Relaxed surfaces of RuHfIn4B6O18 (P-1)

Miller indices refer to the conventional cell with roughly a = 8.3 Å, b = 8.3 Å, c = 5.8 Å, alpha = 76.2°, beta = 76.2°, gamma = 120.0°. A slab's termination, or an adsorbate's site, needn't be the most stable one. Unless it was free, the lattice is the bulk crystal's, which may come from another functional.

A (112) slab with CO added as an adsorbate (18 B, 1 C, 3 Hf, 12 In, 55 O and 3 Ru atoms), relaxed in r2SCAN with the first 30 atoms held:
92
Lattice="7.5466 0 0 0.0506 14.479 0 0 0 22.3673" pbc="T T F"
O 1.729 0.807 6.294
O 5.474 4.16 6.305
O 1.705 10.446 6.263
O 5.474 13.736 6.298
O 1.698 5.663 6.411
O 5.409 8.916 6.382
O 2.569 3.488 6.945
B 2.572 0.07 7.027
O 6.309 1.371 6.963
B 6.359 4.84 7.044
B 6.33 9.601 7.037
B 2.564 9.741 7.022
O 6.394 11.006 6.98
O 2.639 13.158 6.957
B 6.363 14.439 7.028
B 2.603 4.88 7.082
O 6.453 6.251 7.058
O 2.52 8.335 7.051
In 0.746 12.075 7.129
In 4.537 12.095 7.124
In 0.693 2.342 7.199
In 4.496 2.529 7.15
Ru 4.491 7.257 7.157
Hf 0.778 7.193 7.27
O 3.482 0.683 7.941
O 7.283 4.159 7.874
O 3.493 5.463 7.95
O 7.3 8.955 7.871
O 3.481 10.388 7.868
O 7.304 13.826 7.856
O 4.816 7.919 9.087
O 1.041 11.426 9.136
O 0.961 1.735 9.199
O 4.78 3.083 9.176
O 1.038 6.575 9.158
O 4.784 12.794 9.174
Hf 3.771 0.003 9.93
Ru 7.543 0.002 9.932
B 5.664 2.377 9.948
In 7.561 4.757 9.948
O 5.71 5.851 9.915
B 5.662 7.21 9.865
O 1.889 8.629 9.947
In 3.796 9.64 9.902
In 0.035 9.727 9.906
O 5.681 10.711 9.901
B 1.929 12.109 9.916
B 5.716 12.087 9.918
O 1.982 13.487 9.908
O 5.612 0.998 9.958
B 1.872 2.393 9.95
O 1.904 3.767 9.974
In 3.787 4.846 9.975
B 1.946 7.263 9.999
O 2.808 1.687 10.692
O 6.553 3.061 10.726
O 6.546 7.912 10.712
O 2.81 11.401 10.693
O 6.63 12.745 10.665
O 2.801 6.575 10.774
O 4.11 13.807 11.924
O 0.284 0.664 12.006
O 4.117 4.106 12.003
O 0.3 5.544 11.993
O 4.085 9.004 11.955
O 0.308 10.326 11.98
Hf 6.824 7.299 12.597
In 3.056 2.394 12.737
In 6.843 2.411 12.731
In 3.096 11.972 12.718
In 6.902 12.144 12.667
B 1.226 0.053 12.834
B 5.034 4.753 12.846
B 1.264 4.878 12.811
O 5.075 6.166 12.824
O 1.161 8.247 12.802
B 4.997 9.612 12.792
B 1.234 9.665 12.817
B 5.021 14.419 12.838
O 4.953 1.332 12.908
O 1.195 3.475 12.857
Ru 3.109 7.258 12.863
O 5.019 11.002 12.911
O 1.281 13.122 12.897
O 5.939 8.851 13.434
O 2.196 5.531 13.48
O 2.116 0.755 13.562
O 5.904 4.054 13.593
O 2.099 10.359 13.561
O 5.866 13.681 13.567
C 3.356 7.764 14.571
O 3.505 8.056 15.677

A (112) slab with H2O added as an adsorbate (18 B, 2 H, 3 Hf, 12 In, 55 O and 3 Ru atoms), relaxed in r2SCAN with the first 30 atoms held:
93
Lattice="7.5466 0 0 0.0506 14.479 0 0 0 22.3673" pbc="T T F"
O 1.729 0.807 6.294
O 5.474 4.16 6.305
O 1.705 10.446 6.263
O 5.474 13.736 6.298
O 1.698 5.663 6.411
O 5.409 8.916 6.382
O 2.569 3.488 6.945
B 2.572 0.07 7.027
O 6.309 1.371 6.963
B 6.359 4.84 7.044
B 6.33 9.601 7.037
B 2.564 9.741 7.022
O 6.394 11.006 6.98
O 2.639 13.158 6.957
B 6.363 14.439 7.028
B 2.603 4.88 7.082
O 6.453 6.251 7.058
O 2.52 8.335 7.051
In 0.746 12.075 7.129
In 4.537 12.095 7.124
In 0.693 2.342 7.199
In 4.496 2.529 7.15
Ru 4.491 7.257 7.157
Hf 0.778 7.193 7.27
O 3.482 0.683 7.941
O 7.283 4.159 7.874
O 3.493 5.463 7.95
O 7.3 8.955 7.871
O 3.481 10.388 7.868
O 7.304 13.826 7.856
O 4.811 7.915 9.089
O 1.039 11.426 9.139
O 0.964 1.728 9.197
O 4.783 3.076 9.179
O 1.025 6.575 9.154
O 4.783 12.793 9.176
Ru 0 0.001 9.934
Hf 3.773 0.007 9.93
O 5.71 5.852 9.924
B 5.658 7.211 9.87
In 3.797 9.64 9.893
In 0.038 9.724 9.913
O 5.689 10.714 9.901
B 1.926 12.109 9.919
B 5.719 12.088 9.918
O 1.984 13.486 9.911
O 5.616 0.992 9.959
B 1.871 2.388 9.952
B 5.668 2.371 9.951
O 1.903 3.76 9.975
In 3.791 4.837 9.977
In 7.563 4.755 9.953
B 1.937 7.255 9.996
O 1.886 8.623 9.954
O 2.805 1.683 10.697
O 6.558 3.054 10.729
O 6.543 7.917 10.715
O 2.801 11.396 10.7
O 6.63 12.75 10.668
O 2.779 6.543 10.759
O 4.107 9.045 11.93
O 4.114 13.8 11.925
O 0.286 0.65 12.021
O 4.119 4.106 12.009
O 0.283 5.53 11.996
O 0.324 10.353 11.999
Hf 6.815 7.273 12.592
In 3.055 2.404 12.742
In 6.846 2.414 12.738
Ru 3.1 7.256 12.739
In 3.101 11.961 12.712
In 6.9 12.169 12.669
B 1.237 0.049 12.845
B 1.264 4.888 12.832
O 1.123 8.25 12.812
B 1.217 9.65 12.828
B 5.01 9.618 12.785
B 5.015 14.421 12.841
O 4.951 1.332 12.901
O 1.196 3.478 12.879
B 5.031 4.748 12.866
O 5.081 6.155 12.853
O 5.03 11.008 12.949
O 1.293 13.113 12.918
O 2.175 5.572 13.488
O 5.907 8.833 13.471
O 2.129 0.752 13.568
O 5.887 4.033 13.62
O 2.108 10.318 13.6
O 5.854 13.686 13.585
H 2.906 8.974 14.549
O 3.283 8.075 14.709
H 4.222 8.212 14.891

A (112) slab with H2O added as an adsorbate (18 B, 2 H, 3 Hf, 12 In, 55 O and 3 Ru atoms), relaxed in r2SCAN with the first 30 atoms held:
93
Lattice="7.5466 0 0 0.0506 14.479 0 0 0 22.3673" pbc="T T F"
O 1.729 0.807 6.294
O 5.474 4.16 6.305
O 1.705 10.446 6.263
O 5.474 13.736 6.298
O 1.698 5.663 6.411
O 5.409 8.916 6.382
O 2.569 3.488 6.945
B 2.572 0.07 7.027
O 6.309 1.371 6.963
B 6.359 4.84 7.044
B 6.33 9.601 7.037
B 2.564 9.741 7.022
O 6.394 11.006 6.98
O 2.639 13.158 6.957
B 6.363 14.439 7.028
B 2.603 4.88 7.082
O 6.453 6.251 7.058
O 2.52 8.335 7.051
In 0.746 12.075 7.129
In 4.537 12.095 7.124
In 0.693 2.342 7.199
In 4.496 2.529 7.15
Ru 4.491 7.257 7.157
Hf 0.778 7.193 7.27
O 3.482 0.683 7.941
O 7.283 4.159 7.874
O 3.493 5.463 7.95
O 7.3 8.955 7.871
O 3.481 10.388 7.868
O 7.304 13.826 7.856
O 1.055 6.567 9.146
O 4.834 7.906 9.11
O 1.015 11.403 9.148
O 0.964 1.739 9.199
O 4.777 3.075 9.18
O 4.791 12.801 9.17
B 1.874 2.397 9.95
In 7.549 4.779 9.945
O 5.699 5.836 9.913
B 5.69 7.213 9.923
O 1.885 8.628 9.949
In 3.805 9.629 9.884
O 5.685 10.72 9.898
B 1.912 12.091 9.907
B 5.725 12.089 9.914
O 1.972 13.477 9.894
Ru 0.052 14.476 9.921
Hf 3.812 14.465 9.92
O 5.608 0.992 9.972
B 5.653 2.368 9.957
O 1.905 3.768 9.992
In 3.795 4.854 9.951
B 1.928 7.27 9.998
In 7.547 9.667 9.95
O 2.805 1.682 10.695
O 6.533 3.064 10.746
O 2.818 11.408 10.676
O 6.627 12.759 10.666
O 2.775 6.561 10.777
O 6.568 7.872 10.766
O 4.051 9.06 11.932
O 4.115 13.847 11.942
O 0.334 0.64 11.972
O 4.111 4.051 12.001
O 0.296 5.5 11.95
O 0.335 10.361 11.999
In 3.017 2.366 12.73
In 6.872 2.354 12.686
O 4.997 6.178 12.729
Ru 3.091 7.249 12.685
In 3.106 11.954 12.698
In 6.907 12.145 12.658
B 1.243 0.029 12.838
B 4.916 4.826 12.794
B 1.252 4.878 12.781
O 1.167 8.286 12.83
B 4.979 9.626 12.77
B 1.25 9.689 12.839
B 5.041 14.442 12.84
O 4.974 1.37 12.933
O 1.147 3.463 12.928
Hf 6.894 7.263 12.863
O 5.031 11.026 12.898
O 1.298 13.111 12.907
O 2.216 5.526 13.418
O 5.868 8.852 13.447
O 2.099 0.751 13.596
O 2.118 10.372 13.599
O 5.908 13.72 13.552
O 5.793 4.115 13.654
H 6.348 4.792 14.166
O 7.097 6.187 14.562
H 0.425 6.061 14.944

A (112) slab with H2O added as an adsorbate (18 B, 2 H, 3 Hf, 12 In, 55 O and 3 Ru atoms), relaxed in r2SCAN with the first 30 atoms held:
93
Lattice="7.5466 0 0 0.0506 14.479 0 0 0 22.3673" pbc="T T F"
O 1.729 0.807 6.294
O 5.474 4.16 6.305
O 1.705 10.446 6.263
O 5.474 13.736 6.298
O 1.698 5.663 6.411
O 5.409 8.916 6.382
O 2.569 3.488 6.945
B 2.572 0.07 7.027
O 6.309 1.371 6.963
B 6.359 4.84 7.044
B 6.33 9.601 7.037
B 2.564 9.741 7.022
O 6.394 11.006 6.98
O 2.639 13.158 6.957
B 6.363 14.439 7.028
B 2.603 4.88 7.082
O 6.453 6.251 7.058
O 2.52 8.335 7.051
In 0.746 12.075 7.129
In 4.537 12.095 7.124
In 0.693 2.342 7.199
In 4.496 2.529 7.15
Ru 4.491 7.257 7.157
Hf 0.778 7.193 7.27
O 3.482 0.683 7.941
O 7.283 4.159 7.874
O 3.493 5.463 7.95
O 7.3 8.955 7.871
O 3.481 10.388 7.868
O 7.304 13.826 7.856
O 1.056 6.571 9.15
O 4.826 7.911 9.103
O 1.02 11.412 9.143
O 0.96 1.737 9.198
O 4.777 3.075 9.177
O 4.786 12.796 9.171
Ru 7.541 0.004 9.929
B 1.874 2.395 9.946
In 7.555 4.765 9.937
O 5.703 5.841 9.913
B 5.677 7.211 9.903
In 3.799 9.637 9.885
In 7.558 9.692 9.935
O 5.684 10.717 9.899
B 1.914 12.1 9.911
B 5.72 12.089 9.915
O 1.971 13.482 9.9
Hf 3.814 14.471 9.923
O 5.606 0.992 9.965
B 5.657 2.369 9.95
O 1.912 3.767 9.97
In 3.799 4.845 9.967
B 1.931 7.27 10.005
O 1.883 8.629 9.959
O 2.805 1.681 10.69
O 6.542 3.061 10.729
O 2.809 11.406 10.682
O 6.624 12.756 10.667
O 2.78 6.564 10.786
O 6.557 7.884 10.752
O 0.327 5.527 11.931
O 4.064 9.036 11.925
O 4.108 13.826 11.933
O 0.289 0.664 12.004
O 4.11 4.081 12.017
O 0.32 10.349 12
In 3.048 2.369 12.727
In 6.842 2.412 12.713
Ru 3.096 7.241 12.707
In 3.091 11.971 12.702
In 6.897 12.149 12.661
B 1.22 0.052 12.842
B 5.004 4.772 12.836
B 1.272 4.878 12.757
O 5.036 6.162 12.787
Hf 6.848 7.29 12.75
O 1.154 8.272 12.832
B 4.969 9.625 12.771
B 1.243 9.679 12.835
B 5.026 14.426 12.843
O 4.961 1.344 12.926
O 1.195 3.476 12.854
O 5.015 11.018 12.896
O 1.279 13.125 12.903
O 5.87 8.849 13.448
O 2.149 5.561 13.497
O 2.099 0.76 13.584
O 5.894 4.089 13.62
O 2.118 10.363 13.584
O 5.872 13.69 13.571
H 6.738 5.285 14.432
H 0.638 5.954 14.623
O 7.221 6.159 14.594

A (112) slab (18 B, 3 Hf, 12 In, 54 O and 3 Ru atoms), relaxed in r2SCAN with the first 30 atoms held:
90
Lattice="7.5466 0 0 0.0506 14.479 0 0 0 22.3673" pbc="T T F"
O 1.729 0.807 6.294
O 5.474 4.16 6.305
O 1.705 10.446 6.263
O 5.474 13.736 6.298
O 1.698 5.663 6.411
O 5.409 8.916 6.382
O 2.569 3.488 6.945
B 2.572 0.07 7.027
O 6.309 1.371 6.963
B 6.359 4.84 7.044
B 6.33 9.601 7.037
B 2.564 9.741 7.022
O 6.394 11.006 6.98
O 2.639 13.158 6.957
B 6.363 14.439 7.028
B 2.603 4.88 7.082
O 6.453 6.251 7.058
O 2.52 8.335 7.051
In 0.746 12.075 7.129
In 4.537 12.095 7.124
In 0.693 2.342 7.199
In 4.496 2.529 7.15
Ru 4.491 7.257 7.157
Hf 0.778 7.193 7.27
O 3.482 0.683 7.941
O 7.283 4.159 7.874
O 3.493 5.463 7.95
O 7.3 8.955 7.871
O 3.481 10.388 7.868
O 7.304 13.826 7.856
O 4.81 7.914 9.088
O 1.036 11.427 9.136
O 0.961 1.734 9.199
O 4.784 3.077 9.177
O 1.044 6.572 9.158
O 4.785 12.797 9.171
Hf 3.77 0.001 9.933
Ru 7.543 0.001 9.933
O 5.708 5.848 9.916
B 5.658 7.209 9.866
In 3.799 9.647 9.891
In 7.578 9.729 9.912
O 5.687 10.716 9.89
B 1.925 12.111 9.914
B 5.72 12.09 9.914
O 1.979 13.489 9.905
O 5.611 0.992 9.961
B 1.872 2.39 9.952
B 5.665 2.37 9.952
O 1.905 3.764 9.976
In 3.792 4.835 9.974
In 7.56 4.752 9.953
B 1.932 7.272 10
O 1.884 8.633 9.951
O 2.805 1.684 10.695
O 6.554 3.054 10.73
O 6.548 7.909 10.708
O 2.807 11.404 10.689
O 6.63 12.748 10.667
O 2.782 6.568 10.778
O 4.096 9.02 11.916
O 4.109 13.798 11.926
O 0.288 0.657 12.009
O 4.108 4.095 12
O 0.292 5.525 11.993
O 0.309 10.323 11.992
Hf 6.814 7.285 12.595
In 3.053 2.385 12.742
In 6.845 2.406 12.737
Ru 3.099 7.226 12.709
In 3.094 11.951 12.715
In 6.899 12.139 12.666
B 1.227 0.043 12.839
B 5.028 4.741 12.844
B 1.261 4.881 12.83
O 5.071 6.147 12.816
O 1.138 8.232 12.81
B 1.232 9.642 12.823
B 4.988 9.602 12.783
B 5.019 14.411 12.839
O 4.951 1.324 12.909
O 1.197 3.475 12.888
O 5.023 10.994 12.922
O 1.282 13.111 12.902
O 2.178 5.569 13.486
O 5.895 8.818 13.45
O 2.115 0.746 13.57
O 5.888 4.037 13.601
O 2.115 10.323 13.563
O 5.865 13.675 13.571
